Relaxed crystal structures

CdS (R3m), relaxed in r2SCAN:
{"group": "R3m", "cell": {"a": 4.157, "c": 50.796}, "sites": [["Cd", "3a", 0, 0, 0], ["Cd", "3a", 0, 0, 0.7334], ["Cd", "3a", 0, 0, 0.4667], ["Cd", "3a", 0, 0, 0.2], ["Cd", "3a", 0, 0, 0.6001], ["S", "3a", 0, 0, 0.9499], ["S", "3a", 0, 0, 0.6833], ["S", "3a", 0, 0, 0.4166], ["S", "3a", 0, 0, 0.1499], ["S", "3a", 0, 0, 0.55]]}

CdGe8S (R3m), relaxed in r2SCAN:
{"group": "R3m", "cell": {"a": 4.025, "c": 50.083}, "sites": [["Cd", "3a", 0, 0, 0], ["Ge", "3a", 0, 0, 0.1999], ["Ge", "3a", 0, 0, 0.4029], ["Ge", "3a", 0, 0, 0.5986], ["Ge", "3a", 0, 0, 0.8011], ["Ge", "3a", 0, 0, 0.1508], ["Ge", "3a", 0, 0, 0.5495], ["Ge", "3a", 0, 0, 0.752], ["Ge", "3a", 0, 0, 0.9484], ["S", "3a", 0, 0, 0.3573]]}

CdGe4Si4S (R3m), relaxed in r2SCAN:
{"group": "R3m", "cell": {"a": 3.936, "c": 49.2}, "sites": [["Cd", "3a", 0, 0, 0], ["Si", "3a", 0, 0, 0.2], ["Si", "3a", 0, 0, 0.4036], ["Si", "3a", 0, 0, 0.5983], ["Si", "3a", 0, 0, 0.8017], ["Ge", "3a", 0, 0, 0.1512], ["Ge", "3a", 0, 0, 0.5495], ["Ge", "3a", 0, 0, 0.7528], ["Ge", "3a", 0, 0, 0.9477], ["S", "3a", 0, 0, 0.3595]]}

CdAlGe3Si3AsS (R3m), relaxed in r2SCAN:
{"group": "R3m", "cell": {"a": 3.958, "c": 49.342}, "sites": [["Cd", "3a", 0, 0, 0], ["Si", "3a", 0, 0, 0.2005], ["Al", "3a", 0, 0, 0.4037], ["Si", "3a", 0, 0, 0.5986], ["Si", "3a", 0, 0, 0.8026], ["Ge", "3a", 0, 0, 0.1518], ["Ge", "3a", 0, 0, 0.5498], ["As", "3a", 0, 0, 0.7544], ["Ge", "3a", 0, 0, 0.9478], ["S", "3a", 0, 0, 0.3587]]}

CdAlGe3Si3AsS (R3m), relaxed in HSEsol:
{"group": "R3m", "cell": {"a": 3.935, "c": 49}, "sites": [["Cd", "3a", 0, 0, 0], ["Si", "3a", 0, 0, 0.2004], ["Al", "3a", 0, 0, 0.4033], ["Si", "3a", 0, 0, 0.5985], ["Si", "3a", 0, 0, 0.8024], ["Ge", "3a", 0, 0, 0.1515], ["Ge", "3a", 0, 0, 0.5496], ["As", "3a", 0, 0, 0.7541], ["Ge", "3a", 0, 0, 0.9477], ["S", "3a", 0, 0, 0.3581]]}

CdAlGe3Si3AsSe (R3m), relaxed in r2SCAN:
{"group": "R3m", "cell": {"a": 4.025, "c": 49.877}, "sites": [["Cd", "3a", 0, 0, 0], ["As", "3a", 0, 0, 0.3507], ["Si", "3a", 0, 0, 0.3971], ["Ge", "3a", 0, 0, 0.7459], ["Si", "3a", 0, 0, 0.7942], ["Ge", "3a", 0, 0, 0.1429], ["Si", "3a", 0, 0, 0.1912], ["Ge", "3a", 0, 0, 0.5399], ["Al", "3a", 0, 0, 0.589], ["Se", "3a", 0, 0, 0.9424]]}

CdAlGe3Si3AsSe (R3m), relaxed in r2SCAN:
{"group": "R3m", "cell": {"a": 3.976, "c": 50.042}, "sites": [["Cd", "3a", 0, 0, 0], ["Si", "3a", 0, 0, 0.2026], ["Al", "3a", 0, 0, 0.4078], ["Si", "3a", 0, 0, 0.5997], ["Si", "3a", 0, 0, 0.8057], ["Ge", "3a", 0, 0, 0.1545], ["Ge", "3a", 0, 0, 0.5516], ["As", "3a", 0, 0, 0.7581], ["Ge", "3a", 0, 0, 0.9485], ["Se", "3a", 0, 0, 0.361]]}

CdAlGe3Si3AsS (R3m), relaxed in r2SCAN:
{"group": "R3m", "cell": {"a": 3.964, "c": 98.557}, "sites": [["Cd", "3a", 0, 0, 0], ["S", "3a", 0, 0, 0.6791], ["Al", "3a", 0, 0, 0.7017], ["As", "3a", 0, 0, 0.3769], ["Cd", "3a", 0, 0, 0.4027], ["S", "3a", 0, 0, 0.0817], ["Al", "3a", 0, 0, 0.1043], ["As", "3a", 0, 0, 0.7795], ["Si", "3a", 0, 0, 0.8037], ["Ge", "3a", 0, 0, 0.4781], ["Si", "3a", 0, 0, 0.5026], ["Ge", "3a", 0, 0, 0.1772], ["Si", "3a", 0, 0, 0.2016], ["Ge", "3a", 0, 0, 0.8762], ["Si", "3a", 0, 0, 0.9007], ["Ge", "3a", 0, 0, 0.5753], ["Si", "3a", 0, 0, 0.5998], ["Ge", "3a", 0, 0, 0.2745], ["Si", "3a", 0, 0, 0.2989], ["Ge", "3a", 0, 0, 0.9738]]}

CdAlGe3Si3AsS (Cm), relaxed in r2SCAN:
{"group": "Cm", "cell": {"a": 20.675, "b": 3.948, "c": 5.673, "beta": 105.77}, "sites": [["Cd", "2a", 0, 0, 0.964], ["S", "2a", 0.4993, 0, 0.654], ["Al", "2a", 0.6046, 0, 0.5679], ["As", "2a", 0.11, 0, 0.3227], ["Si", "2a", 0.2099, 0, 0.195], ["Ge", "2a", 0.7001, 0, 0.9442], ["Si", "2a", 0.7986, 0, 0.7949], ["Ge", "2a", 0.3053, 0, 0.5566], ["Si", "2a", 0.3983, 0, 0.3723], ["Ge", "2a", 0.8971, 0, 0.1319]]}

CdGe6Si2S (R3m), relaxed in r2SCAN:
{"group": "R3m", "cell": {"a": 3.977, "c": 49.701}, "sites": [["Cd", "3a", 0, 0, 0], ["Ge", "3a", 0, 0, 0.1983], ["Si", "3a", 0, 0, 0.4025], ["Ge", "3a", 0, 0, 0.5979], ["Si", "3a", 0, 0, 0.7998], ["Ge", "3a", 0, 0, 0.1488], ["Ge", "3a", 0, 0, 0.5485], ["Ge", "3a", 0, 0, 0.7513], ["Ge", "3a", 0, 0, 0.9482], ["S", "3a", 0, 0, 0.3587]]}
